Relaxed surfaces of SnHgSrBa (F-43m)

Miller indices refer to the conventional cell with roughly a = 8.2 Å. A slab's termination, or an adsorbate's site, needn't be the most stable one. Unless it was free, the lattice is the bulk crystal's, which may come from another functional.

A (111) slab (6 Ba, 6 Hg, 6 Sn and 6 Sr atoms), relaxed in r2SCAN with the first 10 atoms held:
24
Lattice="5.8386 0 0 0 10.1128 0 0 0 30.1017" pbc="T T F"
Hg 2.919 1.685 12.667
Hg 0 6.742 12.667
Sr 0 0 13.859
Sr 2.919 5.056 13.859
Sn 0 3.371 15.051
Sn 2.919 8.427 15.051
Ba 2.919 1.685 16.243
Ba 0 6.742 16.243
Hg 0 0 17.434
Hg 2.919 5.056 17.434
Hg 0 3.366 8.135
Sr 2.919 1.721 9.159
Sr 0 6.702 9.203
Sn 0 0.006 10.201
Sn 2.919 5.061 10.226
Ba 0 3.36 11.546
Ba 2.919 8.439 11.48
Sr 0 3.371 18.552
Sr 2.919 8.423 18.58
Sn 0 6.732 19.845
Sn 2.919 1.683 19.862
Ba 0 10.094 21.019
Ba 2.919 5.069 21.051
Hg 0 3.356 21.941

A (110) slab (5 Ba, 5 Hg, 5 Sn and 5 Sr atoms), relaxed in r2SCAN:
20
Lattice="5.8386 0 0 0 8.2571 0 0 0 27.4773" pbc="T T F"
Ba 2.919 6.259 7.754
Sn 0 0.068 7.986
Sr 2.919 1.965 8.032
Hg 0 4.019 8.039
Sn 2.919 4.191 10.72
Hg 2.919 8.186 10.724
Sr 0 6.228 10.769
Ba 0 2.063 10.92
Sr 2.919 2.07 13.739
Hg 0 4.22 13.739
Ba 2.919 6.223 13.739
Sn 0 8.228 13.739
Ba 0 2.063 16.557
Sr 0 6.228 16.708
Sn 2.919 4.191 16.758
Hg 2.919 8.186 16.753
Sr 2.919 1.965 19.445
Hg 0 4.019 19.438
Sn 0 0.068 19.492
Ba 2.919 6.259 19.724

A (111) slab (3 Ba, 3 Hg, 3 Sn and 3 Sr atoms), relaxed in r2SCAN with the first 4 atoms held:
12
Lattice="5.8386 0 0 -2.9193 5.0564 0 0 0 28.9099" pbc="T T F"
Hg 2.919 1.685 12.667
Sr 0 0 13.859
Sn 0 3.371 15.051
Ba 2.919 1.685 16.243
Hg 0 3.371 8.111
Sr 2.919 1.685 9.107
Sn 0 0 10.233
Ba 0 3.371 11.527
Hg 0 0 17.539
Sr 0 3.371 18.59
Sn 2.919 1.685 19.879
Ba 0 0 21.012

A (331) slab (7 Ba, 7 Hg, 7 Sn and 7 Sr atoms), relaxed in r2SCAN with the first 10 atoms held:
28
Lattice="5.8386 0 0 2.9193 12.725 0 0 0 28.5866" pbc="T T F"
Sr 2.919 11.386 12.162
Sn 5.839 9.376 12.636
Ba 2.919 7.367 13.109
Hg 5.839 5.358 13.583
Sr 2.919 3.349 14.056
Sn 5.839 1.339 14.53
Ba 5.839 12.055 15.004
Hg 2.919 10.046 15.477
Sr 5.839 8.037 15.951
Sn 2.919 6.028 16.424
Hg 5.839 3.891 8.162
Sr 2.919 2.103 8.497
Sn 5.839 0.122 8.918
Ba 5.839 10.85 9.23
Hg 2.919 8.741 9.931
Sr 5.839 6.57 10.315
Sn 2.919 4.705 10.758
Ba 5.839 2.665 11.351
Hg 2.919 0.666 11.63
Ba 5.839 3.933 16.83
Hg 2.919 1.853 17.461
Sr 2.919 12.713 17.762
Sn 5.839 10.718 18.308
Ba 2.919 8.757 18.831
Hg 5.839 6.518 19.117
Sr 2.919 4.426 19.622
Sn 5.839 2.554 20.13
Ba 2.919 0.565 20.7

A (321) slab (10 Ba, 10 Hg, 10 Sn and 10 Sr atoms), relaxed in r2SCAN with the first 16 atoms held:
40
Lattice="10.1128 0 0 3.3709 12.6129 0 0 0 25.7306" pbc="T T F"
Hg 8.427 1.802 11.21
Ba 6.742 4.955 11.21
Sn 5.056 8.108 11.21
Sr 3.371 11.262 11.21
Sr 5.056 1.351 12.314
Hg 3.371 4.505 12.314
Ba 11.798 7.658 12.314
Sn 10.113 10.811 12.314
Sn 1.685 0.901 13.417
Sr 10.113 4.054 13.417
Hg 8.427 7.207 13.417
Ba 6.742 10.361 13.417
Ba 8.427 0.45 14.52
Sn 6.742 3.604 14.52
Sr 5.056 6.757 14.52
Hg 3.371 9.91 14.52
Ba 4.938 9.718 7.908
Sr 8.405 3.153 8.012
Hg 6.551 6.302 8.077
Sn 13.181 12.576 8.132
Ba 9.882 12.289 8.942
Sn 5.125 2.915 8.987
Sr 3.26 5.843 9.116
Hg 11.827 9.263 9.125
Ba 1.806 2.112 9.953
Sn 10.129 5.267 10.067
Sr 8.514 8.358 10.175
Hg 6.734 11.475 10.204
Hg 4.954 0.187 15.5
Sn 11.822 6.501 15.617
Ba 3.228 3.313 15.664
Sr 10.021 9.64 15.818
Sn 6.735 8.77 16.661
Sr 5.232 11.906 16.664
Hg 10.049 2.231 16.844
Ba 8.633 5.775 16.779
Hg 5.328 5.326 17.629
Sr 6.781 1.864 17.68
Sn 12.151 11.752 17.685
Ba 3.443 8.489 17.906
